Relaxed point defects in Zn4MgO5 (Cmc21)

Each is one defect in a periodic cell, named by the atoms that it adds and removes. Nearby atoms may have rearranged, and its site needn't be the most stable one. Unless it was free, the lattice is the bulk crystal's, which may come from another functional.

One O vacancy (Mg12O59Zn48, charge +2), relaxed in r2SCAN:
119
Lattice="9.7432 0 0 0 0 -10.3765 4.8716 14.0182 0" pbc="T T T"
Zn 1.629 4.64 -10.368
Zn 8.117 4.642 -10.373
Zn 4.873 4.655 -10.35
O 3.245 1.849 -8.418
O 6.487 1.85 -8.419
O 9.733 1.895 -8.412
O 1.63 4.648 -8.373
O 8.112 4.648 -8.377
O 4.871 4.662 -8.364
O 3.242 7.493 -8.402
O 6.503 7.496 -8.401
O 4.867 10.27 -8.412
O 8.1 10.28 -8.418
O 11.377 10.276 -8.417
O 9.746 13.049 -8.413
O 6.478 13.086 -8.428
O 13.014 13.082 -8.426
Zn 1.603 0.934 -7.811
Zn 4.866 0.909 -7.808
Zn 8.122 0.93 -7.809
Mg 3.269 3.679 -7.792
Mg 6.473 3.68 -7.793
Mg 9.742 3.731 -7.774
Zn 4.875 6.534 -7.787
Zn 4.878 12.154 -7.778
Zn 8.085 12.217 -7.782
Zn 11.406 12.213 -7.783
Zn 3.257 9.37 -7.75
Zn 6.477 9.373 -7.749
Zn 7.781 6.343 -7.624
Zn 11.709 6.341 -7.618
Zn 9.738 9.785 -7.626
O 1.614 0.94 -5.831
O 4.861 0.938 -5.829
O 8.107 0.939 -5.83
O 3.24 3.757 -5.828
O 6.5 3.756 -5.829
O 9.742 3.755 -5.814
O 4.871 6.545 -5.81
O 8.124 6.555 -5.763
O 11.359 6.558 -5.76
O 6.493 9.356 -5.784
O 9.741 9.366 -5.762
O 12.989 9.355 -5.784
O 4.88 12.135 -5.807
O 8.13 12.122 -5.815
O 11.372 12.121 -5.816
Zn 3.235 1.862 -5.198
Zn 6.482 1.861 -5.197
Zn 9.729 1.856 -5.198
Zn 4.871 4.657 -5.163
Mg 4.869 10.284 -5.187
Mg 8.088 10.286 -5.151
Mg 11.394 10.285 -5.152
Zn 6.504 13.092 -5.208
Zn 9.754 13.088 -5.208
Zn 13.002 13.09 -5.208
Zn 1.62 4.628 -5.136
Zn 8.121 4.626 -5.136
Zn 3.28 7.506 -5.141
Zn 6.461 7.507 -5.144
Zn 9.738 7.494 -5.137
O 3.238 1.883 -3.224
O 6.484 1.883 -3.225
O 9.732 1.885 -3.226
O 1.625 4.644 -3.175
O 8.116 4.645 -3.175
O 4.87 4.653 -3.191
O 3.257 7.476 -3.177
O 6.483 7.478 -3.181
O 4.869 10.275 -3.225
O 8.109 10.28 -3.2
O 11.374 10.28 -3.2
O 6.503 13.077 -3.23
O 9.751 13.07 -3.231
O 12.999 13.076 -3.231
O 9.74 7.475 -3.134
Zn 1.609 0.932 -2.633
Zn 4.859 0.929 -2.633
Zn 8.108 0.932 -2.632
Mg 3.256 3.727 -2.586
Mg 6.485 3.727 -2.587
Mg 9.742 3.726 -2.584
Zn 4.874 6.511 -2.577
Zn 8.074 6.504 -2.621
Zn 11.407 6.504 -2.619
Zn 3.258 9.363 -2.568
Zn 6.48 9.362 -2.57
Zn 9.741 9.408 -2.603
Zn 4.881 12.16 -2.596
Zn 8.125 12.176 -2.585
Zn 11.38 12.175 -2.586
O 1.609 0.945 -0.649
O 4.861 0.932 -0.649
O 8.111 0.942 -0.649
O 3.252 3.741 -0.615
O 6.493 3.742 -0.616
O 9.744 3.75 -0.615
O 4.872 6.535 -0.591
O 8.108 6.532 -0.59
O 11.381 6.53 -0.588
O 6.492 9.36 -0.596
O 9.741 9.366 -0.582
O 12.989 9.361 -0.594
O 4.877 12.132 -0.622
O 8.123 12.139 -0.611
O 11.374 12.137 -0.612
Zn 9.746 7.478 -0.458
Zn 3.236 1.846 -0.022
Zn 6.482 1.846 -0.023
Zn 9.729 1.855 -0.014
Zn 3.26 7.499 -0.026
Zn 6.482 7.497 -0.024
Mg 4.869 10.282 -0.007
Mg 8.103 10.285 -0.016
Mg 11.377 10.285 -0.015
Zn 6.493 13.097 -0.037
Zn 9.751 13.09 -0.026
Zn 13.005 13.094 -0.036

One Mg vacancy (Mg11O60Zn48, charge -2), relaxed in r2SCAN:
119
Lattice="9.7432 0 0 0 0 -10.3765 4.8716 14.0182 0" pbc="T T T"
Zn 9.737 1.835 -10.349
Zn 3.244 1.868 -10.34
Zn 6.489 1.866 -10.34
Zn 4.875 4.663 -10.335
Zn 8.128 4.662 -10.341
Zn 11.363 4.664 -10.343
O 3.247 1.897 -8.359
O 6.479 1.896 -8.359
O 9.736 1.882 -8.363
O 1.619 4.639 -8.36
O 4.871 4.646 -8.356
O 8.123 4.638 -8.359
O 3.24 7.435 -8.418
O 6.506 7.434 -8.419
O 9.745 7.47 -8.403
O 8.133 10.283 -8.44
O 11.358 10.285 -8.44
O 6.522 13.105 -8.417
O 9.746 13.092 -8.389
O 12.977 13.106 -8.415
Zn 1.62 0.931 -7.781
Zn 4.861 0.933 -7.769
Zn 8.105 0.933 -7.78
Mg 9.743 3.739 -7.756
Mg 3.247 3.756 -7.753
Mg 6.495 3.755 -7.754
Zn 4.874 6.549 -7.797
Zn 8.128 6.534 -7.792
Zn 11.365 6.534 -7.791
Zn 6.519 9.321 -7.844
Zn 12.97 9.321 -7.84
Zn 9.746 9.354 -7.797
O 4.872 10.277 -7.844
Zn 8.116 12.138 -7.791
Zn 11.38 12.142 -7.792
Zn 4.88 12.178 -7.849
O 4.867 0.945 -5.785
O 1.628 0.957 -5.797
O 8.104 0.957 -5.797
O 3.249 3.739 -5.786
O 6.496 3.739 -5.787
O 9.745 3.724 -5.789
O 4.865 6.522 -5.814
O 8.129 6.512 -5.807
O 11.343 6.515 -5.806
O 6.574 9.302 -5.816
O 12.913 9.303 -5.813
O 9.743 9.36 -5.817
O 8.135 12.135 -5.811
O 11.371 12.136 -5.812
O 4.88 12.233 -5.818
Mg 4.873 10.264 -5.518
Zn 9.736 1.849 -5.15
Zn 3.232 7.472 -5.201
Zn 6.493 7.472 -5.201
Zn 9.732 7.494 -5.2
Mg 8.123 10.262 -5.199
Mg 11.363 10.264 -5.2
Zn 6.508 13.082 -5.195
Zn 9.756 13.077 -5.196
Zn 13 13.084 -5.195
Zn 3.241 1.867 -5.147
Zn 6.489 1.867 -5.146
Zn 4.874 4.676 -5.147
Zn 8.127 4.665 -5.144
Zn 11.363 4.666 -5.145
O 4.871 10.27 -3.454
O 3.235 1.89 -3.174
O 6.495 1.886 -3.172
O 9.738 1.885 -3.176
O 4.872 4.639 -3.176
O 1.619 4.657 -3.172
O 8.122 4.657 -3.171
O 3.254 7.443 -3.235
O 6.488 7.446 -3.234
O 9.742 7.478 -3.213
O 8.13 10.286 -3.248
O 11.354 10.289 -3.25
O 6.512 13.084 -3.228
O 9.744 13.095 -3.216
O 12.978 13.084 -3.229
Zn 1.608 0.905 -2.571
Zn 4.861 0.933 -2.585
Zn 8.123 0.904 -2.572
Mg 9.743 3.749 -2.566
Mg 3.243 3.754 -2.568
Mg 6.5 3.751 -2.569
Zn 4.874 6.544 -2.59
Zn 8.109 6.565 -2.577
Zn 11.378 6.564 -2.578
Zn 3.317 9.379 -2.611
Zn 6.421 9.38 -2.603
Zn 9.743 9.366 -2.568
Zn 4.872 12.051 -2.615
Zn 8.117 12.136 -2.592
Zn 11.373 12.138 -2.592
O 6.642 9.264 -0.721
O 12.849 9.267 -0.727
O 4.875 12.321 -0.727
O 1.639 0.962 -0.596
O 4.867 0.952 -0.601
O 8.095 0.96 -0.596
O 3.25 3.737 -0.602
O 6.497 3.734 -0.603
O 9.746 3.715 -0.601
O 4.871 6.498 -0.611
O 8.137 6.505 -0.602
O 11.351 6.509 -0.603
O 9.744 9.384 -0.597
O 8.141 12.157 -0.615
O 11.353 12.156 -0.616
Zn 3.271 7.527 -0.043
Zn 6.471 7.521 -0.044
Zn 9.742 7.51 -0.029
Mg 8.082 10.276 -0.039
Mg 11.408 10.275 -0.04
Zn 6.475 13.041 -0.037
Zn 13.019 13.042 -0.034
Zn 9.75 13.087 -0.002

One Zn vacancy (Mg12O60Zn47, charge -2), relaxed in r2SCAN:
119
Lattice="9.7432 0 0 0 0 -10.3765 4.8716 14.0182 0" pbc="T T T"
Zn 8.139 4.637 -10.366
Zn 11.347 4.642 -10.368
Zn 6.486 7.493 -10.351
Mg 4.871 10.279 -10.36
Mg 8.125 10.263 -10.365
Mg 11.361 10.264 -10.365
Zn 4.874 4.668 -10.347
Zn 3.256 7.496 -10.349
O 3.257 1.891 -8.405
O 6.48 1.887 -8.401
O 1.644 4.683 -8.377
O 4.874 4.667 -8.365
O 8.102 4.68 -8.375
O 3.262 7.488 -8.362
O 6.492 7.49 -8.364
O 9.747 7.477 -8.387
O 4.872 10.274 -8.391
O 8.123 10.264 -8.394
O 11.364 10.262 -8.393
O 6.512 13.049 -8.41
O 12.988 13.05 -8.408
O 9.75 13.069 -8.414
O 9.743 1.886 -8.09
Zn 1.608 0.936 -7.869
Zn 8.134 0.939 -7.866
Zn 4.864 0.934 -7.828
Mg 3.245 3.74 -7.793
Mg 6.501 3.737 -7.793
Mg 9.745 3.752 -7.834
Zn 4.88 6.53 -7.765
Zn 8.124 6.536 -7.781
Zn 11.374 6.537 -7.781
Zn 9.741 9.342 -7.753
Zn 4.88 12.173 -7.78
Zn 8.131 12.156 -7.781
Zn 11.37 12.155 -7.78
Zn 6.494 9.361 -7.747
Zn 12.992 9.36 -7.746
O 1.661 0.908 -5.829
O 4.864 0.929 -5.837
O 8.072 0.912 -5.827
O 6.485 3.749 -5.825
O 3.257 3.752 -5.825
O 9.742 3.806 -5.837
O 4.87 6.55 -5.778
O 8.11 6.561 -5.793
O 11.372 6.561 -5.793
O 6.494 9.363 -5.767
O 9.743 9.351 -5.771
O 12.992 9.363 -5.766
O 4.88 12.123 -5.802
O 8.14 12.115 -5.801
O 11.366 12.117 -5.8
Zn 9.739 1.869 -5.353
Zn 3.24 1.863 -5.2
Zn 6.486 1.86 -5.197
Zn 1.625 4.664 -5.183
Zn 4.872 4.66 -5.16
Zn 8.115 4.664 -5.183
Zn 3.243 7.483 -5.159
Zn 6.491 7.483 -5.16
Zn 9.74 7.469 -5.163
Mg 4.872 10.278 -5.172
Mg 8.123 10.269 -5.172
Mg 11.363 10.27 -5.172
Zn 6.512 13.087 -5.208
Zn 9.755 13.093 -5.197
Zn 12.999 13.091 -5.209
O 9.743 1.888 -3.34
O 3.255 1.898 -3.236
O 6.482 1.893 -3.232
O 1.637 4.655 -3.218
O 4.874 4.664 -3.184
O 8.107 4.656 -3.217
O 3.249 7.476 -3.18
O 6.504 7.48 -3.181
O 9.747 7.47 -3.183
O 4.872 10.27 -3.209
O 8.122 10.276 -3.208
O 11.365 10.275 -3.208
O 6.503 13.064 -3.238
O 9.753 13.084 -3.215
O 13.004 13.061 -3.239
Zn 1.58 0.962 -2.601
Zn 4.863 0.953 -2.584
Zn 8.164 0.96 -2.602
Mg 3.245 3.74 -2.589
Mg 6.5 3.737 -2.589
Mg 9.744 3.711 -2.599
Zn 4.88 6.533 -2.58
Zn 8.13 6.504 -2.568
Zn 11.368 6.503 -2.568
Zn 9.742 9.349 -2.561
Zn 6.497 9.357 -2.561
Zn 12.988 9.355 -2.563
Zn 4.883 12.169 -2.582
Zn 8.122 12.176 -2.57
Zn 11.388 12.175 -2.57
O 1.75 0.859 -0.711
O 7.983 0.857 -0.713
O 9.743 3.985 -0.718
O 4.865 0.959 -0.613
O 3.264 3.77 -0.625
O 6.481 3.764 -0.624
O 4.872 6.558 -0.595
O 8.088 6.578 -0.596
O 11.4 6.583 -0.596
O 9.743 9.343 -0.586
O 6.49 9.369 -0.583
O 12.995 9.369 -0.585
O 4.875 12.11 -0.611
O 8.135 12.102 -0.603
O 11.36 12.103 -0.603
Zn 3.187 1.869 -0.021
Zn 6.544 1.862 -0.018
Zn 9.742 7.447 -0.008
Zn 6.482 13.127 -0.031
Zn 9.749 13.108 -0.039
Zn 13.016 13.129 -0.029

One interstitial O atom (Mg12O61Zn48, charge -2), loosely relaxed in r2SCAN:
121
Lattice="9.7432 0 0 0 0 -10.3765 4.8716 14.0182 0" pbc="T T T"
Zn 6.486 1.846 -10.351
Zn 3.28 1.875 -10.31
Zn 9.705 1.878 -10.311
Zn 1.625 4.643 -10.297
Zn 4.887 4.684 -10.327
Zn 8.102 4.682 -10.325
Zn 3.245 7.455 -10.313
Zn 9.744 7.453 -10.317
Mg 11.369 10.277 -10.285
O 4.869 10.27 -8.538
O 8.123 10.27 -8.529
O 6.5 13.091 -8.52
O 9.77 13.096 -8.489
O 12.972 13.103 -8.486
O 6.494 1.89 -8.372
O 4.874 4.651 -8.351
O 6.497 7.446 -8.423
O 3.253 1.892 -8.337
O 9.739 1.893 -8.338
O 1.625 4.661 -8.323
O 8.119 4.653 -8.349
O 3.251 7.473 -8.336
O 9.744 7.47 -8.34
O 11.369 10.274 -8.324
Zn 4.878 12.144 -7.89
Zn 8.122 12.145 -7.884
Zn 1.624 0.882 -7.78
Zn 4.874 0.904 -7.781
Zn 8.115 0.911 -7.778
Zn 4.886 6.544 -7.76
Zn 8.11 6.548 -7.757
Zn 6.492 9.369 -7.848
Zn 11.374 12.177 -7.782
Mg 3.252 3.75 -7.732
Mg 6.497 3.743 -7.748
Mg 9.742 3.751 -7.731
Zn 11.37 6.552 -7.719
Zn 3.309 9.382 -7.73
Zn 9.685 9.377 -7.736
O 4.783 12.176 -5.964
O 8.213 12.178 -5.958
O 6.495 9.274 -5.916
O 1.624 0.896 -5.797
O 4.877 0.964 -5.799
O 8.113 0.967 -5.796
O 3.245 3.74 -5.773
O 6.499 3.743 -5.782
O 9.757 3.743 -5.771
O 4.856 6.517 -5.783
O 8.133 6.521 -5.78
O 3.315 9.397 -5.758
O 9.685 9.392 -5.766
O 11.372 12.151 -5.812
O 11.37 6.564 -5.746
Zn 3.225 1.841 -5.155
Zn 9.767 1.842 -5.153
Zn 3.266 7.532 -5.162
Zn 6.49 7.486 -5.213
Zn 9.725 7.53 -5.159
Mg 11.369 10.272 -5.225
Zn 9.743 13.081 -5.216
Zn 13.005 13.084 -5.218
Zn 6.492 1.865 -5.141
Zn 1.632 4.689 -5.133
Zn 4.872 4.662 -5.133
Zn 8.128 4.664 -5.135
Mg 5.003 10.362 -5.07
Mg 7.997 10.355 -5.077
Zn 6.495 12.994 -5.113
O 6.504 11.269 -4.126
O 11.372 10.244 -3.264
O 6.488 1.859 -3.166
O 3.304 1.974 -3.186
O 9.68 1.976 -3.184
O 1.625 4.605 -3.154
O 4.902 4.678 -3.159
O 8.089 4.68 -3.161
O 3.21 7.373 -3.184
O 9.779 7.372 -3.182
O 6.49 7.505 -3.228
O 9.714 13.041 -3.232
O 13.013 13.049 -3.232
O 8.347 10.089 -3.062
O 4.657 10.104 -3.037
O 6.488 13.437 -3.045
Zn 6.503 9.476 -2.687
Zn 5.02 12.09 -2.744
Zn 7.961 12.082 -2.748
Zn 4.837 0.878 -2.619
Zn 8.141 0.885 -2.615
Mg 6.496 3.726 -2.566
Zn 4.899 6.578 -2.591
Zn 8.086 6.582 -2.593
Zn 11.367 12.106 -2.642
Zn 1.622 1.193 -2.505
Mg 3.286 3.795 -2.545
Mg 9.706 3.798 -2.546
Zn 11.367 6.46 -2.53
Zn 9.898 9.224 -2.493
Zn 12.846 9.223 -2.497
O 6.499 9.344 -0.65
O 4.876 12.138 -0.698
O 8.109 12.129 -0.703
O 4.867 0.942 -0.625
O 8.114 0.95 -0.622
O 6.494 3.734 -0.595
O 3.261 3.755 -0.577
O 9.731 3.758 -0.577
O 4.867 6.539 -0.6
O 8.122 6.537 -0.601
O 11.367 12.101 -0.647
O 1.621 1.041 -0.524
O 11.368 6.503 -0.549
O 9.809 9.308 -0.517
O 12.926 9.306 -0.52
Mg 4.855 10.258 -0.154
Mg 8.138 10.255 -0.138
Zn 6.496 13.108 -0.15
Zn 9.723 13.052 -0.1
Zn 13.007 13.06 -0.095
Zn 6.493 7.51 -0.026

One interstitial O atom (Mg12O61Zn48, charge -1, atomic moments summing to 0.9 μB), relaxed in r2SCAN:
121
Lattice="9.7432 0 0 0 0 -10.3765 4.8716 14.0182 0" pbc="T T T"
Zn 6.488 1.855 -10.353
Zn 3.268 1.877 -10.323
Zn 9.719 1.874 -10.321
Zn 1.624 4.653 -10.32
Zn 4.886 4.678 -10.333
Zn 8.109 4.677 -10.334
Zn 3.238 7.457 -10.332
Zn 9.738 7.456 -10.333
Mg 11.366 10.271 -10.308
O 4.869 10.281 -8.486
O 8.118 10.28 -8.485
O 6.503 13.088 -8.483
O 9.764 13.089 -8.455
O 12.984 13.093 -8.452
O 6.493 1.887 -8.376
O 4.874 4.65 -8.359
O 8.122 4.651 -8.359
O 3.253 7.475 -8.353
O 6.497 7.452 -8.422
O 9.744 7.474 -8.355
O 3.248 1.888 -8.349
O 9.743 1.887 -8.347
O 1.626 4.663 -8.346
O 11.367 10.27 -8.344
Zn 1.624 0.899 -7.779
Zn 4.872 0.917 -7.783
Zn 8.113 0.922 -7.781
Mg 6.498 3.744 -7.758
Zn 4.885 6.537 -7.77
Zn 8.115 6.539 -7.771
Zn 6.491 9.355 -7.827
Zn 4.883 12.154 -7.848
Zn 8.123 12.153 -7.847
Zn 11.376 12.164 -7.78
Mg 3.249 3.751 -7.749
Mg 9.746 3.751 -7.749
Zn 11.372 6.548 -7.742
Zn 3.289 9.366 -7.736
Zn 9.697 9.366 -7.74
O 6.496 9.268 -5.888
O 4.821 12.195 -5.903
O 8.18 12.2 -5.903
O 1.622 0.889 -5.788
O 4.877 0.958 -5.799
O 8.112 0.959 -5.797
O 3.242 3.735 -5.786
O 6.5 3.739 -5.791
O 9.759 3.737 -5.785
O 4.855 6.514 -5.791
O 8.133 6.516 -5.792
O 11.37 6.562 -5.766
O 3.299 9.394 -5.762
O 9.694 9.39 -5.765
O 11.375 12.143 -5.804
Zn 3.234 1.852 -5.16
Zn 9.754 1.853 -5.159
Zn 3.264 7.518 -5.177
Zn 6.491 7.458 -5.214
Zn 9.727 7.512 -5.181
Mg 11.367 10.268 -5.208
Zn 9.761 13.092 -5.207
Zn 12.992 13.093 -5.204
Zn 6.493 1.869 -5.147
Zn 1.63 4.687 -5.144
Zn 4.871 4.655 -5.144
Zn 8.129 4.658 -5.145
Mg 4.972 10.332 -5.113
Mg 8.024 10.332 -5.12
Zn 6.498 13.036 -5.114
O 6.504 11.282 -4.187
O 6.494 1.862 -3.17
O 3.29 1.953 -3.187
O 9.691 1.954 -3.187
O 1.625 4.622 -3.166
O 4.895 4.672 -3.169
O 8.098 4.672 -3.17
O 3.221 7.405 -3.195
O 9.763 7.404 -3.198
O 6.491 7.49 -3.224
O 11.365 10.25 -3.239
O 9.721 13.055 -3.222
O 13.016 13.052 -3.219
O 4.714 10.136 -3.085
O 8.274 10.13 -3.086
O 6.497 13.382 -3.101
Zn 4.98 12.107 -2.688
Zn 8.018 12.106 -2.694
Zn 4.849 0.903 -2.602
Zn 8.134 0.899 -2.598
Mg 6.497 3.732 -2.573
Mg 3.276 3.788 -2.557
Mg 9.716 3.789 -2.557
Zn 11.364 6.484 -2.563
Zn 4.889 6.561 -2.593
Zn 8.097 6.561 -2.597
Zn 6.492 9.407 -2.641
Zn 11.368 12.122 -2.616
Zn 1.617 1.162 -2.523
Zn 9.85 9.243 -2.508
Zn 12.882 9.247 -2.51
O 4.885 12.133 -0.672
O 8.115 12.13 -0.677
O 4.866 0.939 -0.614
O 8.117 0.943 -0.611
O 1.623 1.007 -0.555
O 6.496 3.736 -0.603
O 9.735 3.748 -0.589
O 3.258 3.751 -0.589
O 4.862 6.538 -0.605
O 8.118 6.538 -0.608
O 11.361 6.518 -0.579
O 6.494 9.349 -0.636
O 11.373 12.108 -0.629
O 9.785 9.323 -0.539
O 12.947 9.323 -0.539
Mg 4.86 10.261 -0.087
Mg 8.128 10.26 -0.087
Zn 6.504 13.102 -0.101
Zn 9.737 13.061 -0.068
Zn 13.008 13.066 -0.064
Zn 6.488 7.494 -0.024

One interstitial Mg atom (Mg13O60Zn48, charge +2), relaxed in r2SCAN:
121
Lattice="9.7432 0 0 0 0 -10.3765 4.8716 14.0182 0" pbc="T T T"
Zn 4.867 4.706 -10.371
Zn 8.13 4.707 -10.373
Zn 6.507 13.073 -10.352
Zn 6.497 1.996 -10.236
Zn 9.637 13.036 -10.234
Zn 13.109 13.036 -10.24
O 3.269 1.87 -8.414
O 9.709 1.87 -8.417
O 1.623 4.655 -8.432
O 4.885 4.656 -8.404
O 8.104 4.657 -8.405
O 3.253 7.481 -8.44
O 6.497 7.491 -8.426
O 9.744 7.477 -8.44
O 4.875 10.302 -8.421
O 8.111 10.297 -8.422
O 11.363 10.32 -8.429
O 6.501 13.065 -8.378
O 6.489 1.881 -8.311
O 9.746 13.087 -8.311
O 12.991 13.087 -8.315
Zn 1.615 0.935 -7.848
Mg 3.249 3.766 -7.836
Mg 9.739 3.766 -7.836
Zn 4.878 6.546 -7.826
Zn 8.121 6.547 -7.825
Zn 11.373 6.54 -7.839
Zn 3.251 9.346 -7.82
Zn 6.492 9.348 -7.774
Zn 9.732 9.341 -7.821
Zn 4.852 0.944 -7.706
Zn 8.123 0.944 -7.709
Mg 6.495 3.779 -7.739
Zn 4.894 12.132 -7.713
Zn 8.104 12.124 -7.71
Zn 11.369 12.138 -7.695
O 1.624 0.915 -5.864
O 3.242 3.773 -5.869
O 9.75 3.774 -5.87
O 11.364 6.565 -5.859
O 6.496 3.708 -5.771
O 4.884 6.524 -5.843
O 8.101 6.528 -5.842
O 3.275 9.339 -5.846
O 9.719 9.342 -5.847
O 6.497 9.368 -5.799
O 4.855 0.936 -5.707
O 8.134 0.938 -5.711
O 4.869 12.144 -5.735
O 8.141 12.144 -5.731
O 11.378 12.104 -5.701
Zn 3.186 1.927 -5.281
Zn 9.805 1.927 -5.284
Mg 11.369 10.171 -5.276
Zn 4.865 4.674 -5.185
Zn 8.127 4.677 -5.187
Zn 11.369 4.712 -5.213
Zn 3.259 7.459 -5.244
Zn 6.489 7.481 -5.225
Zn 9.724 7.464 -5.246
Mg 4.87 10.25 -5.2
Mg 8.124 10.251 -5.197
Zn 6.506 13.092 -5.18
Zn 6.494 1.867 -5.149
Zn 9.76 13.071 -5.148
Zn 13.001 13.074 -5.15
O 3.108 2 -3.284
O 9.881 2.007 -3.288
O 3.274 7.436 -3.259
O 9.698 7.434 -3.26
O 11.369 10.058 -3.307
O 4.888 4.616 -3.209
O 8.096 4.618 -3.211
O 11.366 4.72 -3.24
O 6.484 7.494 -3.24
O 4.858 10.308 -3.228
O 8.137 10.309 -3.225
O 6.505 13.106 -3.186
O 6.498 1.735 -3.082
O 9.874 13.136 -3.08
O 12.889 13.14 -3.086
Zn 4.622 1.066 -2.809
Zn 8.375 1.07 -2.801
Zn 11.393 11.819 -2.758
Zn 1.617 0.939 -2.568
Mg 6.493 3.705 -2.589
Mg 3.217 3.837 -2.602
Mg 9.769 3.842 -2.605
Zn 4.892 6.51 -2.636
Zn 8.076 6.512 -2.637
Zn 11.359 6.586 -2.646
Zn 3.312 9.261 -2.585
Zn 9.683 9.26 -2.586
Zn 6.496 9.357 -2.604
Zn 4.875 12.155 -2.579
Zn 8.14 12.158 -2.578
Mg 11.365 14.011 -1.692
O 4.973 0.872 -0.696
O 8.024 0.874 -0.698
O 11.363 6.541 -0.66
O 4.862 6.554 -0.655
O 8.118 6.555 -0.655
O 11.372 12.252 -0.692
O 1.626 0.933 -0.6
O 3.264 3.714 -0.639
O 9.731 3.717 -0.642
O 6.497 3.757 -0.627
O 6.494 9.359 -0.632
O 9.755 9.389 -0.622
O 12.978 9.393 -0.622
O 4.892 12.131 -0.606
O 8.114 12.128 -0.606
Zn 3.292 1.856 -0.013
Zn 9.709 1.86 -0.014
Zn 1.627 4.671 -0.019
Zn 3.235 7.49 -0.038
Zn 6.489 7.48 -0.03
Zn 9.744 7.487 -0.038
Mg 8.108 10.248 -0.01
Mg 4.882 10.25 -0.009
Mg 11.365 10.32 -0.022

One interstitial Zn atom (Mg12O60Zn49, charge +2), loosely relaxed in r2SCAN:
121
Lattice="9.7432 0 0 0 0 -10.3765 4.8716 14.0182 0" pbc="T T T"
Zn 3.22 1.895 -10.29
Zn 6.496 1.894 -10.268
Zn 9.766 1.9 -10.292
Zn 1.628 4.682 -10.342
Mg 11.366 10.233 -10.32
Zn 9.743 13.074 -10.288
Zn 13.012 13.075 -10.287
O 1.626 4.658 -8.37
O 4.851 4.676 -8.411
O 8.141 4.673 -8.413
O 3.237 7.491 -8.419
O 6.496 7.456 -8.426
O 9.755 7.488 -8.418
O 8.109 10.246 -8.443
O 4.874 10.25 -8.445
O 11.363 10.301 -8.355
O 6.5 13.103 -8.427
O 3.247 1.884 -8.317
O 6.485 1.914 -8.279
O 9.731 1.885 -8.318
O 9.734 13.08 -8.297
O 13.009 13.084 -8.295
Zn 1.615 0.932 -7.76
Mg 3.25 3.773 -7.767
Mg 6.496 3.84 -7.83
Mg 9.744 3.774 -7.769
Zn 11.371 6.545 -7.801
Zn 4.858 6.557 -7.816
Zn 8.134 6.553 -7.819
Zn 3.251 9.341 -7.767
Zn 6.488 9.309 -7.784
Zn 9.73 9.337 -7.766
Zn 4.931 12.095 -7.846
Zn 8.071 12.093 -7.847
Zn 4.858 0.946 -7.743
Zn 8.114 0.952 -7.75
Zn 11.373 12.145 -7.737
O 6.499 3.915 -5.859
O 8.009 12.036 -5.851
O 1.622 0.923 -5.768
O 3.26 3.721 -5.797
O 9.735 3.729 -5.798
O 11.37 6.534 -5.816
O 4.847 6.567 -5.831
O 8.144 6.574 -5.833
O 6.492 9.308 -5.812
O 9.755 9.388 -5.792
O 12.977 9.387 -5.792
O 4.99 12.041 -5.849
O 4.941 0.899 -5.691
O 8.052 0.906 -5.696
O 11.373 12.233 -5.687
Zn 9.536 12.968 -5.369
Zn 13.208 12.98 -5.376
Zn 6.496 2.132 -5.337
Zn 3.243 1.877 -5.151
Zn 9.747 1.885 -5.155
Zn 1.628 4.674 -5.171
Zn 4.825 4.739 -5.155
Zn 8.17 4.747 -5.156
Zn 6.492 7.441 -5.214
Zn 3.229 7.498 -5.21
Zn 9.765 7.499 -5.213
Mg 4.892 10.195 -5.189
Mg 8.094 10.191 -5.191
Mg 11.366 10.284 -5.176
Zn 6.504 13.086 -5.157
Zn 6.502 0.001 -4.16
O 6.501 1.788 -3.227
O 3.231 1.897 -3.177
O 9.76 1.905 -3.182
O 4.882 4.63 -3.191
O 8.112 4.634 -3.192
O 1.626 4.668 -3.201
O 3.257 7.461 -3.228
O 6.497 7.473 -3.229
O 9.739 7.464 -3.23
O 4.858 10.294 -3.224
O 8.123 10.292 -3.227
O 11.361 10.255 -3.213
O 6.501 13.091 -3.183
O 9.82 13.127 -3.231
O 12.927 13.13 -3.231
Zn 1.617 0.946 -2.563
Mg 6.498 3.724 -2.59
Mg 3.236 3.777 -2.578
Mg 9.758 3.782 -2.58
Zn 4.882 6.528 -2.611
Zn 8.117 6.532 -2.611
Zn 11.37 6.547 -2.603
Zn 3.251 9.309 -2.581
Zn 6.489 9.335 -2.591
Zn 9.725 9.31 -2.578
Zn 4.875 12.138 -2.58
Zn 8.126 12.134 -2.581
Zn 4.739 0.989 -2.42
Zn 8.256 0.996 -2.421
Zn 11.382 11.997 -2.423
O 1.621 0.951 -0.589
O 3.244 3.726 -0.614
O 6.5 3.71 -0.623
O 9.755 3.729 -0.617
O 4.867 6.54 -0.635
O 8.116 6.543 -0.636
O 11.363 6.538 -0.624
O 6.494 9.363 -0.627
O 9.754 9.365 -0.611
O 12.978 9.366 -0.613
O 4.858 12.15 -0.613
O 8.151 12.147 -0.614
O 4.873 0.936 -0.502
O 8.119 0.937 -0.502
O 11.376 12.132 -0.505
Zn 4.869 4.677 -0.006
Zn 8.132 4.68 -0.008
Zn 3.242 7.478 -0.024
Zn 6.49 7.479 -0.028
Zn 9.737 7.478 -0.023
Mg 4.868 10.254 -0.032
Mg 8.12 10.252 -0.031
Zn 6.508 13.087 -0.031
